Relaxed structures from a DFT study of Bi on N's site at the intrinsic stacking fault on (111) in GaN (F-43m)

They can include metastable forms and reference structures, such as a clean host or a free molecule. Learned potentials proposed many of the starting structures, and made any amorphous part.

A guest at one site (BiGa96N95), relaxed in r2SCAN:
192
Lattice="9.543 -5.5097 0 0 11.0193 0 0 0 20.7713" pbc="T T T"
Ga 6.363 0 0.009
Ga 3.182 5.509 0.009
N 7.946 -2.755 1.931
N 4.752 -2.743 1.934
N 0.001 0 1.924
N 3.185 0.005 1.931
N 7.956 2.749 1.931
N 1.598 2.755 1.931
N 4.792 2.766 1.934
N 0.001 5.486 1.934
N 6.359 5.515 1.931
N 1.588 8.258 1.931
N 6.363 0 1.956
N 3.182 5.509 1.956
Ga 6.341 -3.661 2.553
Ga 1.595 -0.921 2.556
Ga 4.766 -0.913 2.595
Ga 7.952 -0.927 2.595
Ga 0.001 1.84 2.556
Ga 3.203 1.848 2.553
Ga 6.37 1.839 2.595
Ga 1.593 4.583 2.595
Ga 4.778 4.596 2.595
Ga 7.949 4.589 2.556
Ga 0.001 7.321 2.553
Ga 3.174 7.349 2.595
N 6.318 -3.648 4.484
N 1.593 -0.92 4.497
N 4.76 -0.909 4.543
N 7.951 -0.934 4.543
N 0.001 1.839 4.497
N 6.377 1.842 4.543
N 3.226 1.862 4.484
N 1.593 4.576 4.543
N 4.784 4.601 4.543
N 7.951 4.59 4.496
N 0.001 7.295 4.484
N 3.167 7.352 4.543
Ga 7.905 -4.564 5.068
Ga 1.639 0.946 5.068
Ga 0.001 9.127 5.068
Ga 3.169 -1.83 5.192
Ga 6.348 -1.834 5.184
Ga 4.782 0.929 5.184
Ga 7.958 0.903 5.184
Ga 0.001 3.658 5.192
Ga 3.197 3.676 5.184
Ga 6.375 3.68 5.192
Ga 1.586 6.413 5.184
Ga 4.762 6.439 5.184
N 7.882 -4.551 6.987
N 1.662 0.959 6.987
N 0.001 9.101 6.987
N 3.161 -1.825 7.15
N 6.345 -1.836 7.131
N 4.782 0.933 7.131
N 7.961 0.902 7.131
N 0.001 3.649 7.15
N 3.199 3.674 7.131
N 6.383 3.685 7.15
N 1.583 6.412 7.131
N 4.762 6.443 7.131
Ga 0.001 0 7.284
Ga 7.935 -2.764 7.782
Ga 4.754 -2.745 7.795
Ga 3.183 0.02 7.782
Ga 6.363 0 7.774
Ga 1.61 2.745 7.782
Ga 7.97 2.743 7.782
Ga 4.79 2.765 7.795
Ga 0.001 5.489 7.795
Ga 3.182 5.509 7.774
Ga 6.361 5.53 7.782
Ga 1.574 8.253 7.782
N 4.739 -2.736 9.749
N 7.869 -2.65 9.743
Bi 0.001 0 9.69
N 3.315 0.02 9.743
N 6.363 0 9.718
N 7.904 2.629 9.743
N 4.805 2.774 9.749
N 1.675 2.86 9.743
N 0.001 5.471 9.749
N 3.181 5.509 9.718
N 6.229 5.53 9.743
N 1.64 8.139 9.743
Ga 3.149 -1.818 10.398
Ga 6.291 -1.778 10.399
Ga 7.937 0.827 10.399
Ga 4.859 0.95 10.399
Ga 0.001 3.635 10.398
Ga 3.253 3.732 10.399
Ga 6.395 3.692 10.398
Ga 1.606 6.336 10.399
Ga 4.685 6.46 10.399
Ga 7.596 -4.386 10.553
Ga 1.949 1.124 10.553
Ga 0 8.77 10.553
N 3.171 -1.831 12.357
N 6.346 -1.825 12.354
N 4.79 0.926 12.354
N 7.951 0.898 12.354
N 0 3.66 12.357
N 3.198 3.685 12.354
N 6.373 3.679 12.357
N 1.593 6.408 12.354
N 4.754 6.436 12.354
N 7.88 -4.55 12.459
N 1.663 0.96 12.46
N 0 9.099 12.459
Ga 0 0 12.944
Ga 4.765 -2.751 13
Ga 7.94 -2.717 13.044
Ga 3.221 -0.008 13.045
Ga 6.362 0 13.015
Ga 7.927 2.724 13.044
Ga 1.604 2.792 13.044
Ga 4.779 2.759 13
Ga 0 5.501 13
Ga 3.181 5.509 13.015
Ga 6.323 5.502 13.044
Ga 1.617 8.234 13.044
N 4.774 -2.757 14.949
N 0 0 14.917
N 4.77 2.753 14.949
N 0 5.512 14.949
N 7.951 -2.738 14.978
N 3.197 -0.007 14.978
N 6.362 0 14.958
N 7.939 2.744 14.978
N 1.593 2.771 14.978
N 3.181 5.509 14.958
N 6.347 5.502 14.978
N 1.605 8.254 14.978
Ga 6.362 -3.673 15.601
Ga 1.587 -0.917 15.586
Ga 4.781 -0.926 15.61
Ga 7.955 -0.907 15.61
Ga 0 1.832 15.586
Ga 3.182 1.836 15.601
Ga 6.351 1.832 15.61
Ga 1.589 4.603 15.61
Ga 4.763 4.583 15.61
Ga 7.957 4.593 15.586
Ga 0 7.345 15.601
Ga 3.193 7.342 15.61
N 6.36 -3.672 17.545
N 1.588 -0.917 17.532
N 4.775 -0.92 17.549
N 7.953 -0.915 17.549
N 0 1.833 17.532
N 3.184 1.837 17.545
N 6.359 1.834 17.549
N 1.591 4.594 17.549
N 4.769 4.589 17.549
N 7.956 4.593 17.532
N 0 7.343 17.545
N 3.184 7.344 17.549
Ga 7.953 -4.592 18.176
Ga 3.178 -1.835 18.178
Ga 6.364 -1.837 18.19
Ga 1.591 0.918 18.176
Ga 4.772 0.917 18.19
Ga 7.952 0.919 18.19
Ga 0.001 3.669 18.178
Ga 3.18 3.673 18.19
Ga 6.366 3.675 18.178
Ga 1.592 6.428 18.19
Ga 4.772 6.427 18.19
Ga 0.001 9.183 18.176
N 7.952 -4.591 20.119
N 3.176 -1.834 20.119
N 6.359 -1.835 20.131
N 1.592 0.919 20.119
N 4.776 0.92 20.131
N 7.953 0.914 20.131
N 0.001 3.666 20.119
N 3.185 3.675 20.131
N 6.368 3.676 20.119
N 1.591 6.423 20.131
N 4.768 6.43 20.131
N 0.001 9.181 20.119
Ga 7.951 -2.755 20.761
Ga 4.762 -2.75 20.765
Ga 0.001 0 20.755
Ga 3.183 0.001 20.761
Ga 1.593 2.755 20.761
Ga 4.782 2.76 20.765
Ga 7.954 2.753 20.761
Ga 0.001 5.498 20.765
Ga 6.361 5.511 20.761
Ga 1.59 8.262 20.761

A guest at one site (BiGa96N95), relaxed in r2SCAN:
192
Lattice="9.543 -5.5097 0 0 11.0193 0 0 0 20.7713" pbc="T T T"
Ga 4.774 -2.756 0.004
Ga 7.959 -2.758 0.017
Ga 0.001 0 0.01
Ga 3.181 0 0.01
Ga 6.365 -0.001 0.004
Ga 1.591 2.754 0.01
Ga 4.766 2.751 0.017
Ga 7.951 2.753 0.004
Ga 0 5.512 0.004
Ga 3.182 5.512 0.004
Ga 6.36 5.509 0.004
Ga 1.591 8.271 0.017
N 6.362 0.002 1.947
N 9.542 -0.002 1.947
N 7.955 2.754 1.947
N 3.183 5.508 1.947
N 6.363 5.512 1.947
N 4.77 8.264 1.947
N 7.954 -2.755 1.958
N 0.001 0 1.953
N 3.181 0 1.953
N 1.591 2.755 1.953
N 4.771 2.754 1.958
N 1.591 8.265 1.958
Ga 6.358 -3.671 2.59
Ga 1.591 -0.917 2.593
Ga 4.773 -0.919 2.59
Ga 7.949 -0.916 2.59
Ga 0.001 1.836 2.593
Ga 3.18 1.836 2.593
Ga 6.367 1.839 2.59
Ga 1.591 4.593 2.59
Ga 4.776 4.594 2.59
Ga 7.952 4.591 2.59
Ga 0 7.342 2.59
Ga 3.182 7.342 2.59
N 6.352 -3.666 4.531
N 9.542 -3.672 4.536
N 4.771 -0.918 4.534
N 7.942 -0.913 4.531
N 3.183 1.837 4.536
N 6.373 1.843 4.531
N 1.591 4.59 4.534
N 4.783 4.597 4.531
N 7.954 4.592 4.534
N 0.001 7.334 4.531
N 3.18 7.334 4.531
N 1.591 10.099 4.536
Ga 7.94 -4.584 5.161
Ga 6.359 -1.835 5.187
Ga 9.53 -1.829 5.161
Ga 1.591 0.918 5.173
Ga 4.785 0.926 5.161
Ga 7.953 0.918 5.185
Ga 3.195 3.681 5.161
Ga 6.366 3.675 5.187
Ga 1.591 6.424 5.187
Ga 4.772 6.428 5.185
Ga 0 9.167 5.161
Ga 3.182 9.167 5.161
N 6.364 -1.837 7.134
N 9.518 -1.818 7.097
N 1.591 0.918 7.131
N 4.801 0.931 7.097
N 7.953 0.918 7.131
N 9.54 3.641 7.097
N 3.207 3.692 7.097
N 6.361 3.672 7.134
N 1.591 6.429 7.134
N 4.772 6.428 7.131
N 7.924 6.441 7.097
N 3.185 9.151 7.097
Ga 3.236 -0.032 7.68
Ga 1.591 2.818 7.68
Ga 9.489 5.478 7.679
Ga 7.956 -2.756 7.783
Ga 6.37 -0.003 7.782
Ga 7.947 2.75 7.782
Ga 4.769 2.753 7.783
Ga -0.001 5.517 7.782
Ga 3.183 5.517 7.782
Ga 6.355 5.507 7.782
Ga 1.591 8.268 7.783
Ga 4.778 8.259 7.782
N 3.256 -0.043 9.595
N 1.591 2.84 9.595
N 9.469 5.467 9.595
N 4.786 -2.759 9.727
N 7.972 -2.766 9.74
N 6.373 -0.01 9.727
N 4.753 2.744 9.74
N 7.939 2.75 9.727
N 0.004 5.524 9.727
N 3.179 5.524 9.727
N 6.352 5.5 9.727
N 1.591 8.287 9.74
Ga 1.591 0.918 9.877
Ga 3.2 -1.828 10.379
Ga 6.377 -1.845 10.38
Ga 4.774 0.898 10.379
Ga 7.953 0.918 10.373
Ga 0.017 3.685 10.379
Ga 3.165 3.685 10.379
Ga 6.348 3.665 10.38
Ga 9.525 3.682 10.379
Ga 1.591 6.445 10.38
Ga 4.772 6.428 10.373
Ga 7.951 6.407 10.379
N 6.397 -1.857 12.332
N 9.499 -1.71 12.338
Bi 1.591 0.918 12.298
N 4.904 0.894 12.338
N 7.953 0.918 12.319
N 9.456 3.571 12.338
N 6.328 3.653 12.332
N 3.227 3.8 12.338
N 4.772 6.428 12.319
N 7.821 6.403 12.338
N 1.591 6.468 12.332
N 3.269 9.08 12.338
Ga 7.986 -2.774 12.977
Ga 6.448 -0.04 12.991
Ga 9.535 0.094 12.991
Ga 4.739 2.736 12.977
Ga 7.876 2.7 12.991
Ga 6.277 5.47 12.991
Ga 3.19 5.603 12.991
Ga 4.849 8.21 12.991
Ga 1.591 8.303 12.977
Ga 3.536 -0.205 13.16
Ga 1.591 3.164 13.16
Ga 9.189 5.305 13.16
N 4.802 -2.765 14.949
N 7.968 -2.764 14.932
N 6.386 -0.021 14.949
N 4.756 2.746 14.932
N 7.923 2.745 14.949
N 0.007 5.54 14.949
N 3.175 5.54 14.949
N 6.339 5.489 14.949
N 1.591 8.282 14.932
N 3.258 -0.044 15.072
N 1.591 2.843 15.072
N 9.467 5.465 15.072
Ga 1.591 -0.919 15.606
Ga 7.98 -0.926 15.59
Ga 0 1.837 15.606
Ga 3.182 1.837 15.606
Ga 6.342 1.817 15.59
Ga 9.537 1.864 15.59
Ga 4.745 4.583 15.59
Ga 6.383 7.327 15.59
Ga 3.188 7.374 15.59
Ga 4.84 -0.958 15.675
Ga 7.885 4.552 15.675
Ga 1.591 4.67 15.675
N 7.965 -0.923 17.539
N 6.353 1.828 17.539
N 9.541 1.849 17.539
N 4.76 4.587 17.539
N 6.372 7.338 17.539
N 3.184 7.359 17.539
N 1.591 -0.919 17.557
N 4.801 -0.935 17.599
N 0 1.837 17.557
N 3.182 1.837 17.557
N 1.591 4.625 17.599
N 7.924 4.575 17.599
Ga 6.389 -1.852 18.208
Ga 3.184 -1.832 18.2
Ga 1.591 0.918 18.196
Ga 4.77 0.914 18.2
Ga 7.953 0.918 18.177
Ga 0.006 3.673 18.2
Ga 3.176 3.673 18.2
Ga 6.336 3.658 18.208
Ga 9.541 3.677 18.2
Ga 4.772 6.428 18.177
Ga 7.955 6.423 18.2
Ga 1.591 6.459 18.208
N 7.953 -4.592 20.142
N 3.182 -1.836 20.142
N 6.373 -1.843 20.147
N 1.591 0.918 20.14
N 4.772 0.918 20.142
N 7.953 0.918 20.125
N 0.001 3.673 20.142
N 3.181 3.673 20.142
N 6.352 3.667 20.147
N 1.591 6.44 20.147
N 4.772 6.428 20.125
N 0 9.183 20.142

A guest at one site (BiGa96N95), relaxed in r2SCAN:
192
Lattice="9.543 -5.5097 0 0 11.0193 0 0 0 20.7713" pbc="T T T"
N 7.91 -2.73 1.89
N 3.184 -0.001 1.907
N 6.353 0.009 1.944
N 9.541 -0.012 1.944
N 1.591 2.758 1.907
N 4.815 2.78 1.889
N 7.965 2.759 1.944
N 3.184 5.498 1.944
N 6.372 5.518 1.944
N 9.541 5.508 1.907
N 1.591 8.215 1.889
N 4.76 8.269 1.944
Ga 9.495 -3.645 2.481
Ga 3.23 1.865 2.481
Ga 1.591 10.045 2.481
Ga 6.354 -3.664 2.587
Ga 4.765 -0.914 2.591
Ga 7.941 -0.915 2.587
Ga 6.371 1.846 2.587
Ga 1.591 4.584 2.591
Ga 4.784 4.595 2.587
Ga 7.96 4.596 2.591
Ga 0.004 7.334 2.587
Ga 3.178 7.334 2.587
N 9.47 -3.631 4.404
N 3.255 1.879 4.404
N 1.591 10.017 4.404
N 6.357 -3.666 4.535
N 4.768 -0.916 4.545
N 7.944 -0.917 4.535
N 6.368 1.844 4.535
N 1.591 4.587 4.545
N 4.781 4.593 4.535
N 7.957 4.594 4.545
N 0.004 7.338 4.535
N 3.178 7.338 4.535
Ga 1.591 0.918 4.692
Ga 6.362 -1.836 5.197
Ga 9.54 -1.833 5.186
Ga 4.777 0.919 5.186
Ga 7.953 0.918 5.176
Ga 3.185 3.677 5.186
Ga 6.363 3.674 5.197
Ga 9.542 3.669 5.186
Ga 1.591 6.428 5.197
Ga 4.772 6.428 5.176
Ga 7.948 6.429 5.186
Ga 3.183 9.179 5.186
N 9.48 -1.717 7.148
Bi 1.591 0.918 7.095
N 4.907 0.914 7.148
N 7.953 0.918 7.121
N 9.471 3.559 7.148
N 3.245 3.793 7.148
N 4.772 6.428 7.121
N 7.818 6.423 7.148
N 3.253 9.069 7.148
N 6.385 -1.849 7.153
N 6.34 3.66 7.152
N 1.591 6.454 7.152
Ga 7.972 -2.766 7.815
Ga 6.447 -0.026 7.805
Ga 9.524 0.086 7.805
Ga 4.753 2.744 7.815
Ga 7.888 2.695 7.805
Ga 6.278 5.484 7.805
Ga 3.201 5.596 7.805
Ga 4.837 8.205 7.805
Ga 1.591 8.287 7.815
Ga 3.542 -0.208 7.943
Ga 1.591 3.172 7.943
Ga 9.182 5.302 7.943
N 7.959 -2.758 9.768
N 6.379 -0.006 9.759
N 9.541 0.018 9.759
N 7.939 2.744 9.759
N 4.766 2.752 9.768
N 3.184 5.528 9.759
N 6.345 5.503 9.759
N 1.591 8.272 9.768
N 4.786 8.254 9.759
N 3.255 -0.042 9.856
N 1.591 2.84 9.856
N 9.47 5.467 9.856
Ga 1.591 0.919 10.339
Ga 6.366 -1.838 10.411
Ga 7.953 0.919 10.421
Ga 6.359 3.672 10.411
Ga 1.591 6.432 10.411
Ga 4.772 6.428 10.421
Ga 9.516 -1.808 10.45
Ga 4.81 0.928 10.45
Ga 9.532 3.636 10.45
Ga 3.208 3.701 10.45
Ga 7.915 6.438 10.45
Ga 3.192 9.146 10.45
N 1.591 0.919 12.312
N 7.938 -4.582 12.383
N 6.358 -1.834 12.358
N 9.528 -1.828 12.383
N 4.786 0.928 12.383
N 7.953 0.919 12.362
N 3.197 3.681 12.383
N 6.366 3.676 12.358
N 1.591 6.423 12.358
N 4.772 6.428 12.362
N 0.001 9.166 12.383
N 3.18 9.166 12.383
Ga 4.776 -2.758 13.01
Ga 7.943 -2.749 13.018
Ga 0.004 0.003 12.977
Ga 3.177 0.003 12.977
Ga 6.367 -0.001 13.01
Ga 1.591 2.75 12.977
Ga 4.782 2.761 13.018
Ga 7.949 2.752 13.01
Ga -0.001 5.515 13.01
Ga 3.182 5.515 13.01
Ga 6.357 5.508 13.01
Ga 1.591 8.253 13.018
N 0.003 0.002 14.928
N 3.178 0.002 14.927
N 1.591 2.752 14.928
N 4.773 -2.756 14.951
N 7.948 -2.752 14.957
N 6.364 0 14.951
N 4.776 2.758 14.957
N 7.952 2.753 14.951
N -0.001 5.512 14.951
N 3.182 5.512 14.951
N 6.36 5.51 14.951
N 1.591 8.26 14.957
Ga 1.591 -0.916 15.577
Ga 4.767 -0.915 15.578
Ga 7.952 -0.916 15.595
Ga 0.002 1.836 15.577
Ga 3.18 1.836 15.577
Ga 6.364 1.836 15.595
Ga 9.542 1.836 15.595
Ga 1.591 4.586 15.578
Ga 4.772 4.593 15.595
Ga 7.958 4.595 15.578
Ga 3.183 7.345 15.595
Ga 6.36 7.346 15.595
N 6.358 -3.671 17.536
N 1.591 -0.918 17.521
N 4.766 -0.914 17.52
N 7.949 -0.915 17.536
N 0 1.837 17.521
N 3.181 1.837 17.521
N 6.366 1.839 17.536
N 1.591 4.584 17.52
N 4.775 4.594 17.536
N 7.959 4.595 17.52
N 0 7.342 17.536
N 3.182 7.342 17.536
Ga 7.953 -4.589 18.164
Ga 6.352 -1.831 18.167
Ga 9.542 -1.837 18.164
Ga 1.591 0.919 18.159
Ga 4.772 0.92 18.164
Ga 7.953 0.919 18.184
Ga 3.183 3.673 18.164
Ga 6.372 3.679 18.167
Ga 1.591 6.417 18.167
Ga 4.772 6.428 18.184
Ga 0.002 9.182 18.164
Ga 3.18 9.182 18.164
N 7.95 -4.586 20.106
N 6.343 -1.825 20.108
N 9.538 -1.837 20.106
N 1.591 0.919 20.102
N 4.774 0.923 20.106
N 7.953 0.919 20.13
N 3.187 3.673 20.106
N 6.382 3.684 20.108
N 1.591 6.406 20.108
N 4.772 6.428 20.13
N 0.003 9.178 20.106
N 3.178 9.178 20.106
Ga 7.933 -2.743 20.729
Ga 3.185 -0.002 20.735
Ga 1.591 2.759 20.735
Ga 4.792 2.767 20.729
Ga 9.54 5.508 20.735
Ga 1.591 8.242 20.729
Ga 6.357 0.005 20.768
Ga 9.542 -0.007 20.768
Ga 7.96 2.757 20.768
Ga 3.183 5.503 20.768
Ga 6.368 5.515 20.768
Ga 4.765 8.267 20.768

A guest at one site (BiGa96N95), relaxed in r2SCAN:
192
Lattice="9.543 -5.5097 0 0 11.0193 0 0 0 20.7713" pbc="T T T"
Ga 4.798 -2.77 0.034
Ga 7.959 -2.756 0.025
Ga 0.001 0 0.019
Ga 3.178 -0.004 0.025
Ga 6.363 0 0.004
Ga 4.746 2.74 0.034
Ga 1.586 2.754 0.025
Ga 7.951 2.76 0.025
Ga 0.001 5.539 0.034
Ga 3.182 5.509 0.004
Ga 6.366 5.505 0.025
Ga 1.593 8.269 0.025
N 4.783 -2.761 1.973
N 7.954 -2.756 1.969
N 0.001 0 1.966
N 3.181 -0.001 1.969
N 6.363 0 1.95
N 4.761 2.748 1.973
N 1.59 2.754 1.969
N 7.953 2.756 1.969
N 0.001 5.522 1.973
N 3.182 5.509 1.95
N 6.364 5.509 1.969
N 1.591 8.265 1.969
Ga 6.369 -3.677 2.616
Ga 1.59 -0.918 2.608
Ga 4.775 -0.919 2.6
Ga 7.953 -0.916 2.6
Ga 0.001 1.835 2.608
Ga 3.175 1.833 2.616
Ga 6.361 1.834 2.6
Ga 1.592 4.594 2.6
Ga 4.77 4.591 2.6
Ga 7.954 4.592 2.608
Ga 3.184 7.344 2.6
Ga 0.001 7.353 2.616
N 4.774 -0.916 4.543
N 7.951 -0.918 4.543
N 6.364 1.834 4.543
N 1.594 4.591 4.543
N 4.771 4.593 4.543
N 3.181 7.344 4.543
N 6.365 -3.674 4.557
N 1.591 -0.918 4.553
N 0.001 1.836 4.553
N 3.18 1.835 4.557
N 7.954 4.592 4.553
N 0.001 7.348 4.557
Ga 7.954 -4.592 5.196
Ga 3.185 -1.839 5.18
Ga 6.361 -1.834 5.188
Ga 1.59 0.917 5.196
Ga 4.775 0.919 5.188
Ga 7.952 0.915 5.188
Ga 0.001 3.677 5.18
Ga 3.184 3.675 5.188
Ga 6.359 3.671 5.18
Ga 1.592 6.425 5.188
Ga 4.769 6.429 5.188
Ga 0.001 9.184 5.196
N 7.951 -4.59 7.143
N 3.189 -1.841 7.121
N 6.357 -1.832 7.13
N 1.593 0.919 7.143
N 4.779 0.921 7.13
N 7.952 0.911 7.13
N 0.001 3.682 7.121
N 3.187 3.677 7.13
N 6.355 3.669 7.121
N 1.592 6.421 7.13
N 4.766 6.43 7.13
N 0.001 9.18 7.143
Ga 4.775 -2.756 7.783
Ga 7.953 -2.739 7.76
Ga 0.001 0 7.781
Ga 3.196 -0.008 7.76
Ga 6.363 0 7.785
Ga 7.939 2.746 7.76
Ga 1.591 2.771 7.76
Ga 4.77 2.753 7.783
Ga 0.001 5.512 7.783
Ga 3.182 5.509 7.785
Ga 6.349 5.502 7.76
Ga 1.605 8.256 7.76
N 4.776 -2.757 9.729
N 7.952 -2.723 9.695
N 0.001 0 9.742
N 3.21 -0.015 9.695
N 6.363 0 9.729
N 7.926 2.738 9.695
N 1.593 2.787 9.695
N 4.768 2.752 9.729
N 0.001 5.514 9.729
N 3.182 5.51 9.729
N 6.334 5.495 9.695
N 1.618 8.247 9.695
Ga 7.896 -4.559 10.281
Ga 1.648 0.951 10.281
Ga 0.001 9.117 10.281
Ga 3.185 -1.839 10.372
Ga 6.36 -1.832 10.378
Ga 4.778 0.918 10.378
Ga 7.95 0.913 10.378
Ga 0.001 3.677 10.372
Ga 3.184 3.678 10.378
Ga 6.359 3.671 10.372
Ga 1.594 6.423 10.378
Ga 4.767 6.428 10.378
N 7.875 -4.547 12.203
N 1.669 0.963 12.203
N 0.001 9.092 12.203
N 3.181 -1.837 12.324
N 6.359 -1.833 12.323
N 4.778 0.919 12.323
N 7.951 0.913 12.323
N 0.001 3.672 12.324
N 3.185 3.677 12.323
N 6.363 3.673 12.324
N 1.593 6.422 12.323
N 4.767 6.429 12.323
Ga 0.001 0 12.468
Ga 4.776 -2.757 12.973
Ga 7.954 -2.749 12.974
Ga 3.187 -0.003 12.974
Ga 6.363 0 12.967
Ga 1.591 2.761 12.974
Ga 4.769 2.753 12.973
Ga 7.948 2.752 12.974
Ga 0.001 5.514 12.973
Ga 3.182 5.51 12.967
Ga 6.358 5.506 12.974
Ga 1.596 8.262 12.974
N 4.799 -2.77 14.927
N 7.897 -2.633 14.935
Bi 0.001 0 14.887
N 3.316 -0.012 14.935
N 6.363 0 14.914
N 7.875 2.644 14.935
N 4.746 2.739 14.927
N 1.648 2.877 14.935
N 0.001 5.54 14.927
N 3.182 5.51 14.914
N 6.228 5.497 14.935
N 1.669 8.154 14.935
Ga 6.385 -3.686 15.584
Ga 4.856 -0.953 15.588
Ga 7.941 -0.829 15.588
Ga 3.16 1.824 15.584
Ga 6.291 1.781 15.588
Ga 4.688 4.557 15.588
Ga 1.604 4.681 15.588
Ga 3.253 7.291 15.588
Ga 0.001 7.371 15.584
Ga 1.947 -1.124 15.742
Ga 0.001 2.247 15.742
Ga 7.597 4.386 15.742
N 6.375 -3.681 17.535
N 4.795 -0.938 17.546
N 7.959 -0.889 17.546
N 3.169 1.829 17.535
N 6.334 1.826 17.546
N 1.586 4.621 17.546
N 4.749 4.572 17.546
N 3.21 7.336 17.546
N 0.001 7.361 17.535
N 1.668 -0.963 17.66
N 0.001 1.925 17.66
N 7.877 4.547 17.66
Ga 7.954 -4.592 18.198
Ga 6.389 -1.843 18.19
Ga 1.59 0.917 18.198
Ga 4.753 0.899 18.19
Ga 7.946 0.944 18.19
Ga 3.156 3.666 18.19
Ga 4.791 6.409 18.19
Ga 1.598 6.454 18.19
Ga 0.001 9.184 18.198
Ga 3.248 -1.875 18.269
Ga 6.297 3.635 18.269
Ga 0.001 3.749 18.269
N 6.374 -1.841 20.138
N 4.763 0.91 20.138
N 7.951 0.93 20.138
N 3.17 3.669 20.138
N 1.593 6.44 20.138
N 4.782 6.42 20.138
N 7.953 -4.592 20.151
N 3.21 -1.853 20.194
N 1.591 0.918 20.151
N 0.001 3.705 20.194
N 6.335 3.657 20.194
N 0.001 9.183 20.151
